Relaxed crystal structures

Cd4OSe3 (P-43m), relaxed in r2SCAN:
{"group": "P-43m", "cell": {"a": 5.855}, "sites": [["Cd", "4e", 0.2218, 0.2218, 0.2218], ["O", "1a", 0, 0, 0], ["Se", "3c", 0, 0.5, 0.5]]}

Zn4OSe3 (P-43m), relaxed in r2SCAN:
{"group": "P-43m", "cell": {"a": 5.384}, "sites": [["Zn", "4e", 0.2205, 0.2205, 0.2205], ["O", "1a", 0, 0, 0], ["Se", "3c", 0, 0.5, 0.5]]}

Hg4OS3 (P-43m), relaxed in r2SCAN:
{"group": "P-43m", "cell": {"a": 5.745}, "sites": [["Hg", "4e", 0.2313, 0.2313, 0.2313], ["O", "1a", 0, 0, 0], ["S", "3c", 0, 0.5, 0.5]]}

Cd4OS3 (P-43m), relaxed in r2SCAN:
{"group": "P-43m", "cell": {"a": 5.667}, "sites": [["Cd", "4e", 0.2283, 0.2283, 0.2283], ["O", "1a", 0, 0, 0], ["S", "3c", 0, 0.5, 0.5]]}
